Relaxed structures: I4/mcm Ta2B(101) on Fm-3m TaN(100)

4 cells of Ta2B(101) on 9 of TaN(100), with [1-3-1] along [011]; the film is strained by +4.7% and −4.9% in the plane and +0.4% along its normal. The learned potential PET-MAD placed the film on the substrate, for up to three pairs of terminations. DFT then relaxed up to 6 Å on each side of the interface, with the rest of the substrate held and the rest of the film rigid, and the same atoms of each slab alone.

The interface (28 B, 54 N and 110 Ta atoms), relaxed in r2SCAN+rVV10:
192
Lattice="-9.3095 0 0 -3.1032 -9.3095 0 0 0 38.4" pbc="T T F"
N -9.587 -6.307 6.679
N -6.484 -6.307 6.679
N -3.381 -6.307 6.679
N -9.587 -3.204 6.679
N -6.484 -3.204 6.679
N -3.381 -3.204 6.679
N -6.484 -0.101 6.679
N -3.381 -0.101 6.679
N -0.277 -0.101 6.679
Ta -11.14 -7.862 7.041
Ta -8.037 -7.862 7.041
Ta -4.934 -7.862 7.041
Ta -8.037 -4.759 7.041
Ta -4.934 -4.759 7.041
Ta -1.831 -4.759 7.041
Ta -8.037 -1.655 7.041
Ta -4.934 -1.655 7.041
Ta -1.831 -1.655 7.041
Ta -9.547 -6.285 8.966
Ta -6.444 -6.285 8.966
Ta -3.341 -6.285 8.966
Ta -9.547 -3.182 8.966
Ta -6.444 -3.182 8.966
Ta -3.341 -3.182 8.966
Ta -6.444 -0.079 8.966
Ta -3.341 -0.079 8.966
Ta -0.238 -0.079 8.966
N -11.098 -7.833 9.217
N -7.995 -7.833 9.217
N -4.892 -7.833 9.217
N -7.995 -4.73 9.217
N -4.892 -4.73 9.217
N -1.789 -4.73 9.217
N -7.995 -1.627 9.217
N -4.892 -1.627 9.217
N -1.789 -1.627 9.217
N -9.61 -6.299 11.221
N -6.507 -6.299 11.221
N -3.404 -6.299 11.221
N -9.61 -3.196 11.221
N -6.507 -3.196 11.221
N -3.404 -3.196 11.221
N -6.507 -0.093 11.221
N -3.404 -0.093 11.221
N -0.301 -0.093 11.221
Ta -11.154 -7.848 11.432
Ta -8.05 -7.848 11.432
Ta -4.947 -7.848 11.432
Ta -8.05 -4.745 11.432
Ta -4.947 -4.745 11.432
Ta -1.844 -4.745 11.432
Ta -8.05 -1.641 11.432
Ta -4.947 -1.641 11.432
Ta -1.844 -1.641 11.432
Ta -3.365 -6.354 13.423
Ta -3.363 -3.191 13.418
Ta -6.388 -3.012 13.449
Ta -6.499 -0.234 13.431
Ta -3.41 -9.288 13.454
Ta -9.482 -6.222 13.476
Ta -6.6 -6.249 13.468
N -7.958 -4.531 13.541
Ta -9.718 -3.296 13.468
Ta -3.211 -0.039 13.454
N -8.05 -7.948 13.624
N -11.023 -7.826 13.605
N -8.201 -1.695 13.578
N -4.746 -1.537 13.624
N -4.974 -7.709 13.719
N -1.894 -4.836 13.708
N -4.948 -4.742 13.654
N -1.784 -1.633 13.709
N -3.321 -6.349 15.647
N -9.601 -3.233 15.648
N -6.353 -0.076 15.607
N -0.384 -0.002 15.649
N -9.683 -6.25 15.722
N -6.457 -6.215 15.711
Ta -8.075 -4.822 15.678
N -6.522 -3.212 15.689
N -3.408 -3.078 15.653
N -3.352 -0.077 15.747
Ta -11.022 -7.928 15.794
Ta -7.978 -7.742 15.809
Ta -5.038 -1.681 15.808
Ta -8.059 -1.582 15.75
Ta -5.001 -7.739 15.946
Ta -4.874 -4.728 15.915
Ta -1.958 -4.663 15.916
Ta -1.76 -1.681 16.043
N -8.087 -4.746 17.753
N -4.868 -1.58 17.831
Ta -0.047 -0.03 17.82
Ta -9.519 -9.287 17.853
N -7.681 -7.933 17.944
N -11.254 -7.647 17.901
Ta -3.681 -6.183 17.918
Ta -9.417 -6.538 18.023
N -1.888 -4.991 17.978
N -5.261 -4.38 18.022
Ta -3.401 -3.23 17.986
N -4.864 -7.928 18.108
Ta -7.04 -2.857 18.051
Ta -3.055 -0.359 18.075
N -1.448 -1.941 18.228
Ta -6.416 -6.076 18.589
Ta -9.741 -3.694 18.794
N -7.871 -0.938 18.925
Ta -7.617 -8.313 20.05
Ta -11.221 -5.883 20.084
Ta -5.609 -3.671 20.182
Ta -9.702 -1.302 20.174
Ta -4.615 -7.969 20.336
B -4.302 -5.686 20.285
B -8.035 -3.232 20.332
B -9.773 -7.636 20.478
B -2.805 -0.602 20.615
Ta -8.419 -5.576 20.749
Ta -6.895 -0.883 20.699
Ta -2.968 -3.102 20.825
Ta -11.578 -8.332 21.924
Ta -6.069 -6.131 21.878
Ta -9.949 -3.659 21.89
Ta -4.605 -1.388 21.99
B -6.318 -8.627 22.063
B -10.246 -6.101 22.386
B -8.635 -1.384 22.439
Ta -3.259 -5.564 22.476
B -4.808 -3.737 22.488
Ta -7.101 -3.262 22.539
Ta -8.617 -7.893 22.59
Ta -1.627 -0.926 22.606
Ta -4.49 -7.728 23.801
Ta -8.365 -5.397 23.821
Ta -2.925 -3.084 23.846
Ta -6.8 -0.754 23.846
B -10.678 -4.911 23.916
B -6.785 -7.148 24.035
B -5.241 -2.598 23.962
B -9.091 -0.232 23.954
Ta -10.928 -7.281 24.418
Ta -5.499 -4.965 24.442
Ta -9.358 -2.623 24.434
Ta -3.91 -0.258 24.402
Ta -8.606 -7.773 25.643
Ta -3.176 -5.446 25.643
Ta -7.055 -3.118 25.643
Ta -1.624 -0.791 25.643
B -3.437 -7.816 26.175
Ta -5.763 -7.336 26.241
B -7.316 -5.489 26.175
Ta -9.642 -5.008 26.241
B -1.886 -3.162 26.175
Ta -4.211 -2.681 26.241
B -5.764 -0.834 26.175
Ta -8.09 -0.354 26.241
B -9.303 -9.023 27.619
Ta -10.863 -7.16 27.568
B -3.873 -6.695 27.619
Ta -5.432 -4.832 27.568
B -7.751 -4.368 27.619
Ta -9.311 -2.505 27.568
B -2.321 -2.04 27.619
Ta -3.881 -0.178 27.568
Ta -4.149 -9.063 28.175
Ta -8.028 -6.735 28.175
Ta -2.597 -4.408 28.175
Ta -6.476 -2.081 28.175
Ta -5.669 -7.147 29.368
Ta -9.548 -4.819 29.368
Ta -4.117 -2.492 29.368
Ta -7.996 -0.165 29.368
B -9.831 -7.186 29.859
B -4.4 -4.859 29.859
B -8.279 -2.532 29.859
B -2.849 -0.204 29.859
Ta -8.294 -9.085 30.004
Ta -2.863 -6.758 30.004
Ta -6.742 -4.431 30.004
Ta -1.312 -2.103 30.004
Ta -4.153 -8.952 31.276
B -6.367 -8.37 31.301
Ta -8.032 -6.625 31.276
B -10.246 -6.042 31.301
Ta -2.602 -4.297 31.276
B -4.816 -3.715 31.301
Ta -6.481 -1.97 31.276
B -8.695 -1.388 31.301
Ta -10.54 -8.45 31.765
Ta -5.109 -6.123 31.765
Ta -8.988 -3.795 31.765
Ta -3.558 -1.468 31.765

The slab of Fm-3m TaN(100) alone (54 N and 54 Ta atoms), relaxed in r2SCAN+rVV10:
108
Lattice="-9.3095 0 0 -3.1032 -9.3095 0 0 0 25.6" pbc="T T F"
N -9.587 -6.307 7.026
N -6.484 -6.307 7.026
N -3.381 -6.307 7.026
N -9.587 -3.204 7.026
N -6.484 -3.204 7.026
N -3.381 -3.204 7.026
N -6.484 -0.101 7.026
N -3.381 -0.101 7.026
N -0.277 -0.101 7.026
Ta -11.14 -7.862 7.387
Ta -8.037 -7.862 7.387
Ta -4.934 -7.862 7.387
Ta -8.037 -4.759 7.387
Ta -4.934 -4.759 7.387
Ta -1.831 -4.759 7.387
Ta -8.037 -1.655 7.387
Ta -4.934 -1.655 7.387
Ta -1.831 -1.655 7.387
Ta -9.547 -6.285 9.312
Ta -6.444 -6.285 9.312
Ta -3.341 -6.285 9.312
Ta -9.547 -3.182 9.312
Ta -6.444 -3.182 9.312
Ta -3.341 -3.182 9.312
Ta -6.444 -0.079 9.312
Ta -3.341 -0.079 9.312
Ta -0.238 -0.079 9.312
N -11.098 -7.833 9.563
N -7.995 -7.833 9.563
N -4.892 -7.833 9.563
N -7.995 -4.73 9.563
N -4.892 -4.73 9.563
N -1.789 -4.73 9.563
N -7.995 -1.627 9.563
N -4.892 -1.627 9.563
N -1.789 -1.627 9.563
N -9.61 -6.299 11.567
N -6.507 -6.299 11.567
N -3.404 -6.299 11.567
N -9.61 -3.196 11.567
N -6.507 -3.196 11.567
N -3.404 -3.196 11.567
N -6.507 -0.093 11.567
N -3.404 -0.093 11.567
N -0.301 -0.093 11.567
Ta -11.154 -7.848 11.778
Ta -8.05 -7.848 11.778
Ta -4.947 -7.848 11.778
Ta -8.05 -4.745 11.778
Ta -4.947 -4.745 11.778
Ta -1.844 -4.745 11.778
Ta -8.05 -1.641 11.778
Ta -4.947 -1.641 11.778
Ta -1.844 -1.641 11.778
Ta -9.307 -9.201 13.746
Ta -6.208 -9.197 13.746
Ta -3.086 -9.209 13.747
Ta -9.299 -6.105 13.747
Ta -6.197 -6.104 13.746
Ta -3.106 -6.093 13.746
Ta -9.312 -2.991 13.746
Ta -6.206 -2.996 13.745
Ta -3.088 -3.001 13.746
N -7.756 -7.653 14.023
N -4.65 -7.661 14.018
N -10.866 -7.649 14.018
N -7.761 -4.551 14.017
N -1.545 -4.556 14.02
N -4.657 -4.545 14.018
N -4.655 -1.453 14.017
N -7.753 -1.45 14.024
N -1.555 -1.441 14.019
N -9.396 -9.268 16.013
N -6.302 -9.282 16.009
N -3.184 -9.28 16.008
N -9.398 -6.18 16.007
N -6.287 -6.168 16.01
N -3.201 -6.17 16.009
N -9.399 -3.066 16.012
N -6.301 -3.079 16.006
N -3.184 -3.067 16.008
Ta -10.956 -7.713 16.224
Ta -7.837 -7.716 16.23
Ta -4.742 -7.729 16.224
Ta -7.853 -4.62 16.223
Ta -4.74 -4.606 16.226
Ta -1.637 -4.622 16.226
Ta -7.835 -1.516 16.23
Ta -4.75 -1.522 16.223
Ta -1.639 -1.506 16.226
Ta -9.299 -9.187 18.146
Ta -6.193 -9.186 18.146
Ta -3.087 -9.194 18.145
Ta -9.289 -6.088 18.145
Ta -6.191 -6.085 18.144
Ta -3.085 -6.088 18.144
Ta -9.297 -2.979 18.146
Ta -6.19 -2.978 18.144
Ta -3.085 -2.987 18.144
N -10.862 -7.647 18.536
N -7.756 -7.647 18.541
N -4.652 -7.646 18.532
N -7.757 -4.542 18.532
N -4.654 -4.545 18.533
N -1.547 -4.545 18.536
N -7.756 -1.439 18.543
N -4.652 -1.439 18.531
N -1.554 -1.44 18.536

The strained slab of I4/mcm Ta2B(101) alone (28 B and 56 Ta atoms), relaxed in r2SCAN+rVV10:
84
Lattice="-9.3095 0 0 -3.1032 -9.3095 0 0 0 25.6" pbc="T T F"
Ta -7.481 -8.337 7.031
Ta -2.05 -6.01 7.031
Ta -5.929 -3.682 7.031
Ta -0.498 -1.355 7.03
B -9.726 -7.768 7.212
B -4.295 -5.44 7.212
B -8.174 -3.113 7.212
B -2.743 -0.786 7.212
Ta -4.674 -7.952 7.464
Ta -8.553 -5.624 7.464
Ta -3.123 -3.297 7.464
Ta -7.002 -0.97 7.464
Ta -11.628 -8.413 8.694
Ta -6.198 -6.086 8.694
Ta -10.077 -3.758 8.694
Ta -4.646 -1.431 8.694
B -6.406 -8.453 9.248
B -10.285 -6.125 9.248
B -4.854 -3.798 9.248
B -8.733 -1.471 9.248
Ta -8.703 -7.934 9.385
Ta -3.272 -5.607 9.385
Ta -7.151 -3.28 9.385
Ta -1.721 -0.952 9.385
Ta -4.538 -7.771 10.64
Ta -8.417 -5.444 10.64
Ta -2.986 -3.116 10.64
Ta -6.865 -0.789 10.64
B -6.843 -7.277 10.741
B -10.722 -4.949 10.741
B -5.292 -2.622 10.741
B -9.171 -0.294 10.741
Ta -10.988 -7.322 11.246
Ta -5.558 -4.995 11.246
Ta -9.437 -2.667 11.246
Ta -4.006 -0.34 11.246
Ta -8.685 -7.815 12.457
Ta -3.254 -5.487 12.457
Ta -7.133 -3.16 12.457
Ta -1.702 -0.833 12.457
B -3.515 -7.858 12.988
B -7.394 -5.531 12.988
B -1.964 -3.204 12.988
B -5.843 -0.876 12.988
Ta -5.841 -7.377 13.054
Ta -9.72 -5.05 13.054
Ta -4.29 -2.723 13.054
Ta -8.169 -0.395 13.054
B -9.381 -9.064 14.432
Ta -10.941 -7.201 14.381
B -3.951 -6.737 14.432
Ta -5.511 -4.874 14.381
B -7.83 -4.41 14.432
Ta -9.39 -2.547 14.381
B -2.399 -2.082 14.432
Ta -3.959 -0.219 14.381
Ta -4.227 -9.105 14.989
Ta -8.106 -6.777 14.989
Ta -2.676 -4.45 14.989
Ta -6.555 -2.122 14.989
Ta -5.747 -7.189 16.182
Ta -9.626 -4.861 16.182
Ta -4.196 -2.534 16.182
Ta -8.075 -0.206 16.182
B -9.909 -7.228 16.673
B -4.479 -4.901 16.673
B -8.358 -2.574 16.673
B -2.927 -0.246 16.673
Ta -8.372 -9.127 16.818
Ta -2.942 -6.8 16.818
Ta -6.82 -4.473 16.818
Ta -1.39 -2.145 16.818
Ta -4.232 -8.994 18.089
B -6.446 -8.412 18.114
Ta -8.111 -6.667 18.089
B -10.325 -6.084 18.114
Ta -2.68 -4.339 18.089
B -4.894 -3.757 18.114
Ta -6.559 -2.012 18.089
B -8.773 -1.429 18.114
Ta -10.618 -8.492 18.578
Ta -5.188 -6.165 18.578
Ta -9.067 -3.837 18.578
Ta -3.636 -1.51 18.578
